Relaxed structures: R-3m RbTmS2(10-14) on I-42d CuBSe2(110)

3 cells of RbTmS2(10-14) on 3 of CuBSe2(110), with [12-3-1] along [001]; the film is strained by +2.6% and −1.0% in the plane and +0.0% along its normal. The learned potential PET-MAD placed the film on the substrate, for up to three pairs of terminations. DFT then relaxed up to 6 Å on each side of the interface, with the rest of the substrate held and the rest of the film rigid, and the same atoms of each slab alone.

The interface (30 B, 30 Cu, 21 Rb, 42 S, 60 Se and 21 Tm atoms), relaxed in r2SCAN+rVV10:
204
Lattice="-7.6281 5.8993 0 -3.0293 -11.7986 0 0 0 51.84" pbc="T T F"
Se -3.896 -10.848 6.661
Se -5.428 -4.949 6.661
Se -6.962 0.95 6.661
Se -9.337 -2.504 7.315
Se -3.241 -2.504 7.315
Se -4.774 3.395 7.315
Cu -7.231 -6.086 7.592
Cu -8.764 -0.186 7.592
Cu -2.669 -0.186 7.592
B -3.562 -9.237 7.66
B -5.095 -3.338 7.66
B -6.628 2.562 7.66
Cu -3.158 -11.577 8.825
Cu -4.691 -5.678 8.825
Cu -6.224 0.221 8.825
Se -4.788 -8.182 8.856
Se -6.321 -2.283 8.856
Se -7.854 3.617 8.856
B -6.765 -8.861 9.035
B -8.298 -2.961 9.035
B -2.203 -2.961 9.035
Se -8.476 -5.032 9.243
Se -2.381 -5.032 9.243
Se -3.914 0.868 9.243
Se -7.658 -7.98 10.735
Se -9.191 -2.08 10.735
Se -3.096 -2.081 10.735
Cu -3.761 -8.837 10.917
B -7.617 -5.904 10.915
B -1.522 -5.904 10.915
Cu -5.294 -2.938 10.917
B -3.055 -0.005 10.915
Cu -6.827 2.962 10.917
Se -5.625 -5.293 11.05
Se -7.158 0.606 11.05
Se -1.063 0.606 11.05
Se -8.669 -5.298 12.594
Se -2.573 -5.298 12.594
Se -4.106 0.601 12.594
B -4.562 -5.899 12.766
Cu -8.376 -2.95 12.766
Cu -2.281 -2.95 12.766
B -6.095 0 12.766
B 0 0 12.766
Cu -3.814 2.95 12.766
Se -4.644 -7.976 12.938
Se -6.177 -2.076 12.938
Se -7.71 3.823 12.938
Se -3.878 -10.925 14.458
Se -5.411 -5.026 14.458
Se -6.944 0.874 14.458
B -3.796 -8.849 14.63
Cu -7.61 -5.899 14.63
Cu -1.515 -5.899 14.63
B -5.329 -2.95 14.63
Cu -3.048 0 14.63
B -6.862 2.95 14.63
Se -9.435 -2.348 14.802
Se -3.34 -2.348 14.802
Se -4.873 3.551 14.802
Se -4.854 -8.248 16.323
Se -6.388 -2.348 16.323
Se -7.92 3.551 16.323
Cu -4.562 -5.899 16.494
B -8.376 -2.95 16.494
B -2.281 -2.95 16.494
Cu -6.095 0 16.494
Cu 0 0 16.494
B -3.814 2.95 16.494
Se -8.458 -5.026 16.666
Se -2.363 -5.026 16.666
Se -3.896 0.873 16.666
Se -7.692 -7.976 18.187
Se -9.225 -2.076 18.187
Se -3.129 -2.076 18.187
Cu -3.796 -8.849 18.359
B -7.61 -5.899 18.359
B -1.515 -5.899 18.359
Cu -5.329 -2.95 18.359
B -3.048 0 18.359
Cu -6.862 2.95 18.359
Se -5.621 -5.298 18.531
Se -7.154 0.601 18.531
Se -1.059 0.601 18.531
Se -4.129 0.64 20.034
Se -8.652 -5.292 20.061
Se -2.58 -5.313 20.067
B -10.633 -5.894 20.179
Cu -2.216 -2.971 20.152
Cu -8.354 -2.948 20.202
B -6.102 -0.028 20.21
Cu -6.927 -8.777 20.348
B -4.586 -5.93 20.264
Se -6.158 -2.118 20.374
Se -7.691 3.841 20.366
Se -4.667 -8.003 20.451
Se -3.864 -10.92 21.863
Se -6.877 0.896 21.902
Se -5.369 -5.11 22.002
B -5.263 -3.048 22.037
B -6.738 3.05 22.03
B -3.724 -8.866 22.122
Cu -3.08 0.09 22.053
Cu -7.683 -5.868 22.214
Cu -1.526 -5.665 22.22
Se -3.305 -2.344 22.164
Se -9.411 -2.215 22.208
Se -4.858 3.561 22.45
B -8.152 -3.247 23.342
Cu -5.383 -0.183 23.324
B -2.074 -3.312 23.364
Cu -10.294 -6.114 23.522
Se -6.295 -2.466 23.74
Se -7.867 3.396 23.757
Se -4.608 -8.335 24.02
Se -8.479 -4.887 24.272
Se -2.374 -4.95 24.346
Se -3.353 0.41 24.373
Cu -4.594 -5.88 24.578
B -2.879 2.227 24.912
Rb -6.712 0.8 26.206
S -3.337 2.518 26.645
Rb -8.71 -7.041 26.672
S -5.357 -5.666 26.691
Rb -7.479 -3.144 26.939
S -4.441 -1.775 26.959
Tm -3.205 -4.082 27.141
Tm -2.274 -0.308 27.138
Tm -3.999 -7.945 27.152
S -3.068 -10.457 27.257
S -1.838 -6.509 27.33
S -0.949 -2.558 27.279
S -4.252 -8.008 29.744
S -3.228 -4.115 29.779
S -2.267 -0.14 29.758
Tm -2.985 -10.436 29.946
Rb -6.316 -5.503 29.88
Rb -4.344 2.365 29.87
Tm -1.915 -6.481 29.992
Tm -0.95 -2.571 29.976
Rb -5.316 -1.569 29.985
S -8.342 -3.009 30.2
S -7.309 0.961 30.188
S -6.321 4.88 30.168
S -3.075 -10.429 32.663
S -2.065 -6.496 32.663
S -1.055 -2.563 32.663
Rb -5.069 -7.861 32.907
Rb -4.059 -3.928 32.907
Tm -8.38 -2.949 32.905
Rb -3.05 0.005 32.907
Tm -7.37 0.984 32.905
Tm -6.36 4.917 32.905
S -7.064 -5.295 33.148
S -6.055 -1.362 33.148
S -5.045 2.57 33.148
S -8.464 -2.958 35.614
S -7.454 0.975 35.614
S -6.444 4.908 35.614
Rb -3.84 -10.222 35.857
Rb -2.83 -6.289 35.857
Tm -7.151 -5.31 35.855
Rb -1.821 -2.356 35.857
Tm -6.141 -1.377 35.855
Tm -5.131 2.556 35.855
S -5.835 -7.656 36.099
S -4.826 -3.724 36.099
S -3.816 0.209 36.099
S -7.235 -5.319 38.565
S -6.225 -1.386 38.565
S -5.215 2.547 38.565
Tm -5.921 -7.671 38.806
Tm -4.912 -3.738 38.806
Rb -9.229 -2.751 38.808
Tm -3.902 0.195 38.806
Rb -8.22 1.182 38.808
Rb -7.21 5.115 38.808
S -4.606 -10.018 39.049
S -3.596 -6.085 39.049
S -2.587 -2.152 39.049
S -5.961 -7.629 41.601
S -4.952 -3.696 41.601
S -3.942 0.237 41.601
Tm -4.691 -10.028 41.82
Tm -3.681 -6.095 41.82
Rb -7.924 -5.124 41.828
Tm -2.671 -2.162 41.82
Rb -6.914 -1.191 41.828
Rb -5.904 2.742 41.828
S -2.341 -8.511 41.932
S -1.331 -4.578 41.932
S -0.321 -0.645 41.932
S -4.602 -10.041 44.58
Tm -2.249 -8.523 44.572
S -3.592 -6.108 44.58
Tm -1.24 -4.59 44.572
S -2.582 -2.175 44.58
Tm -0.23 -0.657 44.572
S -8.72 -5 45.015
S -7.71 -1.067 45.015
S -6.7 2.865 45.015
Rb -6.629 -7.524 45.068
Rb -5.62 -3.592 45.068
Rb -4.61 0.341 45.068

The strained slab of R-3m RbTmS2(10-14) alone (21 Rb, 42 S and 21 Tm atoms), relaxed in r2SCAN+rVV10:
84
Lattice="-7.6281 5.8993 0 -3.0293 -11.7986 0 0 0 32" pbc="T T F"
Rb -8.576 -7.045 6.867
S -5.421 -5.642 6.942
Rb -7.567 -3.113 6.851
S -4.411 -1.71 6.94
Rb -6.557 0.82 6.859
S -3.401 2.223 6.941
S -2.996 -10.421 7.379
Tm -4.301 -8.015 7.397
S -1.987 -6.489 7.378
Tm -3.291 -4.082 7.397
S -0.977 -2.556 7.379
Tm -2.281 -0.149 7.396
S -4.216 -8.028 9.971
S -3.205 -4.096 9.971
S -2.196 -0.163 9.971
Tm -2.911 -10.437 10.095
Tm -1.901 -6.505 10.095
Rb -6.297 -5.507 10.086
Tm -0.891 -2.571 10.095
Rb -5.29 -1.577 10.083
Rb -4.28 2.356 10.084
S -9.304 -6.928 10.313
S -8.295 -2.995 10.312
S -7.285 0.938 10.312
S -3.017 -10.438 12.812
S -2.007 -6.505 12.812
S -0.997 -2.572 12.812
Rb -5.011 -7.87 13.055
Tm -9.332 -6.891 13.053
Rb -4.002 -3.937 13.055
Tm -8.322 -2.958 13.053
Rb -2.992 -0.004 13.055
Tm -7.312 0.975 13.053
S -7.007 -5.304 13.296
S -5.997 -1.372 13.296
S -4.987 2.561 13.296
S -8.406 -2.967 15.763
S -7.396 0.966 15.763
S -6.387 4.899 15.763
Rb -3.782 -10.231 16.006
Rb -2.772 -6.298 16.006
Tm -7.093 -5.319 16.004
Rb -1.763 -2.365 16.006
Tm -6.083 -1.386 16.004
Tm -5.073 2.547 16.004
S -5.777 -7.666 16.247
S -4.768 -3.733 16.247
S -3.758 0.2 16.247
S -7.177 -5.328 18.713
S -6.167 -1.395 18.713
S -5.157 2.538 18.713
Tm -5.864 -7.68 18.955
Tm -4.854 -3.747 18.955
Rb -9.171 -2.76 18.957
Tm -3.844 0.186 18.955
Rb -8.162 1.173 18.957
Rb -7.152 5.106 18.957
S -4.548 -10.027 19.198
S -3.539 -6.094 19.198
S -2.529 -2.161 19.198
S -5.904 -7.638 21.75
S -4.894 -3.705 21.75
S -3.884 0.228 21.75
Tm -4.633 -10.037 21.968
Tm -3.623 -6.104 21.968
Rb -7.866 -5.133 21.976
Tm -2.613 -2.172 21.968
Rb -6.856 -1.2 21.976
Rb -5.846 2.733 21.976
S -2.283 -8.52 22.081
S -1.273 -4.588 22.081
S -0.263 -0.655 22.081
S -4.544 -10.05 24.729
Tm -2.192 -8.532 24.72
S -3.534 -6.117 24.729
Tm -1.182 -4.599 24.72
S -2.524 -2.184 24.729
Tm -0.172 -0.666 24.72
Rb -6.571 -7.534 25.217
S -8.662 -5.01 25.163
Rb -5.562 -3.601 25.217
S -7.652 -1.077 25.163
Rb -4.552 0.332 25.217
S -6.642 2.856 25.163
